Relaxed structures: F-43m GaAs(110) on Fm-3m SrS(100)

5 cells of GaAs(110) on 6 of SrS(100), with [1-11] along [01-3]; the film is strained by +1.2% and −4.6% in the plane and +0.5% along its normal. The learned potential PET-MAD placed the film on the substrate, for up to three pairs of terminations. DFT then relaxed up to 6 Å on each side of the interface, with the rest of the substrate held and the rest of the film rigid, and the same atoms of each slab alone.

The interface (60 As, 60 Ga, 36 S and 36 Sr atoms), relaxed in r2SCAN+rVV10:
192
Lattice="4.2603 8.5205 0 -8.5205 8.5205 0 0 0 53.76" pbc="T T F"
S -4.257 4.264 6.542
S 0.004 4.264 6.542
S -8.517 8.524 6.542
S -4.257 8.524 6.542
S 0.004 8.524 6.542
S -4.257 12.784 6.542
Sr -2.126 2.133 6.588
Sr -6.387 6.393 6.588
Sr -2.126 6.393 6.588
Sr 2.134 6.393 6.588
Sr -6.387 10.653 6.588
Sr -2.126 10.653 6.588
S -2.127 2.134 9.545
Sr -4.255 4.264 9.529
Sr 0.005 4.264 9.529
S -6.387 6.395 9.545
S -2.127 6.395 9.545
S 2.133 6.395 9.545
Sr -8.516 8.524 9.529
Sr -4.255 8.524 9.529
Sr 0.005 8.524 9.529
S -6.387 10.655 9.545
S -2.127 10.655 9.545
Sr -4.255 12.785 9.529
S 0 0 12.551
Sr -2.13 2.13 12.551
S -4.26 4.26 12.551
S 0 4.26 12.551
Sr -6.39 6.39 12.551
Sr -2.13 6.39 12.551
Sr 2.13 6.39 12.551
S -4.26 8.521 12.551
S 0 8.521 12.551
Sr -6.39 10.651 12.551
Sr -2.13 10.651 12.551
S -4.26 12.781 12.551
Sr 0 0 15.564
S -2.13 2.13 15.564
Sr -4.26 4.26 15.564
Sr 0 4.26 15.564
S -6.39 6.39 15.564
S -2.13 6.39 15.564
S 2.13 6.39 15.564
Sr -4.26 8.521 15.564
Sr 0 8.521 15.564
S -6.39 10.651 15.564
S -2.13 10.651 15.564
Sr -4.26 12.781 15.564
Sr 2.115 6.4 18.546
Sr -6.397 10.651 18.493
Sr -2.121 2.124 18.59
S 0.022 4.231 18.637
S -4.242 4.255 18.564
Sr -2.126 6.391 18.601
S -8.477 8.54 18.596
S -4.294 8.547 18.61
S -0.016 8.529 18.565
Sr -2.141 10.657 18.565
S -4.305 12.761 18.608
Sr -2.118 14.897 18.574
S 2.112 6.418 21.425
S -6.334 6.354 21.496
Sr -0.013 8.575 21.549
S 2.158 10.603 21.547
S -2.204 10.697 21.483
Sr 0.01 12.733 21.547
S -2.122 6.421 21.593
Sr -4.208 8.473 21.642
Sr -4.242 12.871 21.6
Sr -4.285 16.975 21.594
Sr -0.066 4.31 21.715
S -6.48 10.693 22.413
As -1.505 4.378 24.724
As 1.882 6.052 24.691
As -7.508 7.767 24.662
As -4.018 9.403 24.737
Ga -6.384 9.944 24.674
As -0.608 11.155 24.675
Ga -2.888 11.392 25.319
Ga -3.759 4.611 25.41
Ga -0.36 6.332 25.423
Ga 3.033 8.021 25.377
As -7.064 11.255 26.737
Ga -0.888 3.252 26.825
Ga 2.392 4.951 26.842
Ga -2.702 15.227 26.798
Ga -3.542 8.396 26.877
Ga -0.094 10.117 26.869
As -3.731 13.034 26.881
As -4.591 6.227 26.953
As -1.169 7.954 26.973
As 2.254 9.634 26.959
Ga -6.511 10.096 28.842
As -1.552 4.473 28.875
Ga -3.921 4.95 28.936
As 1.847 6.175 28.904
Ga -0.512 6.65 28.942
As -7.524 7.898 28.882
Ga 2.893 8.347 28.939
As -4.145 9.614 28.908
As -0.731 11.316 28.907
Ga -3.096 11.786 28.907
Ga -0.954 3.259 30.91
Ga 2.454 4.963 30.91
As -4.558 6.206 30.91
As -1.149 7.91 30.91
Ga -3.511 8.371 30.91
As 2.259 9.614 30.91
Ga -0.102 10.075 30.91
As -7.114 11.318 30.91
As -3.706 13.022 30.91
Ga -2.658 15.187 30.91
As -1.575 4.502 32.917
Ga -3.937 4.963 32.917
As 1.833 6.206 32.917
Ga -0.528 6.667 32.917
As -7.54 7.91 32.917
Ga 2.88 8.371 32.917
As -4.132 9.614 32.917
Ga -6.493 10.075 32.917
As -0.723 11.318 32.917
Ga -3.085 11.779 32.917
Ga -0.954 3.259 34.924
Ga 2.454 4.963 34.924
As -4.558 6.206 34.923
As -1.149 7.91 34.923
Ga -3.511 8.371 34.924
As 2.259 9.614 34.923
Ga -0.102 10.075 34.924
As -7.114 11.318 34.923
As -3.706 13.022 34.923
Ga -2.658 15.187 34.924
As -1.575 4.502 36.93
Ga -3.937 4.963 36.93
As 1.833 6.206 36.93
Ga -0.528 6.667 36.93
As -7.54 7.91 36.93
Ga 2.88 8.371 36.93
As -4.132 9.614 36.93
Ga -6.493 10.075 36.93
As -0.723 11.318 36.93
Ga -3.085 11.779 36.93
Ga -0.954 3.259 38.937
Ga 2.454 4.963 38.937
As -4.558 6.206 38.936
As -1.149 7.91 38.936
Ga -3.511 8.371 38.937
As 2.259 9.614 38.936
Ga -0.102 10.075 38.937
As -7.114 11.318 38.936
As -3.706 13.022 38.936
Ga -2.658 15.187 38.937
As -1.575 4.502 40.943
Ga -3.937 4.963 40.943
As 1.833 6.206 40.943
Ga -0.528 6.667 40.943
As -7.54 7.91 40.943
Ga 2.88 8.371 40.943
As -4.132 9.614 40.943
Ga -6.493 10.075 40.943
As -0.723 11.318 40.943
Ga -3.085 11.779 40.943
Ga -0.947 3.246 42.929
Ga 2.461 4.95 42.929
Ga -3.504 8.358 42.929
Ga -0.096 10.062 42.929
Ga -2.652 15.174 42.929
As -4.546 6.183 42.966
As -1.138 7.887 42.966
As 2.27 9.591 42.966
As -7.102 11.295 42.966
As -3.694 12.999 42.966
As -1.58 4.511 44.929
As 1.828 6.215 44.929
As -7.545 7.92 44.929
As -4.137 9.624 44.929
As -0.728 11.328 44.929
Ga -3.946 4.982 45.047
Ga -0.538 6.686 45.047
Ga 2.871 8.391 45.047
Ga -6.502 10.095 45.047
Ga -3.094 11.799 45.047
Ga -0.773 2.894 46.515
Ga -3.329 8.006 46.515
Ga 0.079 9.71 46.515
Ga -5.885 13.118 46.515
Ga -2.477 14.822 46.515
As -4.478 6.043 47.212
As -1.07 7.748 47.212
As 2.338 9.452 47.212
As -7.035 11.156 47.212
As -3.626 12.86 47.212

The strained slab of F-43m GaAs(110) alone (60 As and 60 Ga atoms), relaxed in r2SCAN+rVV10:
120
Lattice="4.2603 8.5205 0 -8.5205 8.5205 0 0 0 35.84" pbc="T T F"
As -1.493 4.331 6.635
As 1.914 6.036 6.636
As -7.459 7.74 6.635
As -4.049 9.445 6.635
As -0.64 11.15 6.636
Ga -3.752 4.592 7.332
Ga -0.345 6.295 7.33
Ga 3.063 7.999 7.331
Ga -6.309 9.703 7.331
Ga -2.9 11.408 7.331
Ga -0.961 3.272 8.8
Ga 2.447 4.976 8.8
Ga -3.517 8.386 8.799
Ga -0.109 10.089 8.8
Ga -2.665 15.202 8.8
As -4.56 6.21 8.916
As -1.152 7.914 8.915
As 2.256 9.617 8.916
As -7.116 11.321 8.916
As -3.708 13.026 8.915
As -1.563 4.475 10.88
Ga -3.929 4.947 10.917
As 1.846 6.179 10.88
Ga -0.52 6.651 10.917
As -7.526 7.884 10.88
Ga 2.888 8.355 10.917
As -4.119 9.587 10.88
Ga -6.485 10.059 10.916
As -0.711 11.292 10.88
Ga -3.077 11.763 10.917
Ga -0.952 3.254 12.903
Ga 2.456 4.958 12.903
As -4.555 6.201 12.903
As -1.147 7.905 12.903
Ga -3.508 8.366 12.903
As 2.261 9.609 12.903
Ga -0.1 10.07 12.903
As -7.111 11.313 12.903
As -3.703 13.017 12.903
Ga -2.656 15.182 12.903
As -1.573 4.497 14.91
Ga -3.934 4.958 14.91
As 1.835 6.201 14.91
Ga -0.526 6.662 14.91
As -7.537 7.905 14.91
Ga 2.882 8.366 14.91
As -4.129 9.609 14.91
Ga -6.49 10.07 14.91
As -0.721 11.313 14.91
Ga -3.082 11.774 14.91
Ga -0.952 3.254 16.916
Ga 2.456 4.958 16.916
As -4.555 6.201 16.916
As -1.147 7.905 16.916
Ga -3.508 8.366 16.916
As 2.261 9.609 16.916
Ga -0.1 10.07 16.916
As -7.111 11.313 16.916
As -3.703 13.017 16.916
Ga -2.656 15.182 16.916
As -1.573 4.497 18.923
Ga -3.934 4.958 18.923
As 1.835 6.201 18.923
Ga -0.526 6.662 18.923
As -7.537 7.905 18.923
Ga 2.882 8.366 18.923
As -4.129 9.609 18.923
Ga -6.49 10.07 18.923
As -0.721 11.313 18.923
Ga -3.082 11.774 18.923
Ga -0.952 3.254 20.93
Ga 2.456 4.958 20.93
As -4.555 6.201 20.929
As -1.147 7.905 20.929
Ga -3.508 8.366 20.93
As 2.261 9.609 20.929
Ga -0.1 10.07 20.93
As -7.111 11.313 20.929
As -3.703 13.017 20.929
Ga -2.656 15.182 20.93
As -1.573 4.497 22.936
Ga -3.934 4.958 22.936
As 1.835 6.201 22.936
Ga -0.526 6.662 22.936
As -7.537 7.905 22.936
Ga 2.882 8.366 22.936
As -4.129 9.609 22.936
Ga -6.49 10.07 22.936
As -0.721 11.313 22.936
Ga -3.082 11.774 22.936
Ga -0.945 3.241 24.922
Ga 2.463 4.945 24.922
Ga -3.501 8.353 24.922
Ga -0.093 10.057 24.922
Ga -2.649 15.17 24.922
As -4.544 6.178 24.959
As -1.136 7.882 24.959
As 2.273 9.586 24.959
As -7.1 11.29 24.959
As -3.692 12.994 24.959
As -1.578 4.506 26.922
As 1.83 6.211 26.922
As -7.542 7.915 26.922
As -4.134 9.619 26.922
As -0.726 11.323 26.922
Ga -3.943 4.978 27.04
Ga -0.535 6.682 27.04
Ga 2.873 8.386 27.04
Ga -6.499 10.09 27.04
Ga -3.091 11.794 27.04
Ga -0.771 2.889 28.508
Ga -3.327 8.001 28.508
Ga 0.081 9.705 28.508
Ga -5.883 13.114 28.508
Ga -2.475 14.818 28.508
As -4.476 6.039 29.205
As -1.068 7.743 29.205
As 2.34 9.447 29.205
As -7.032 11.151 29.205
As -3.624 12.855 29.205
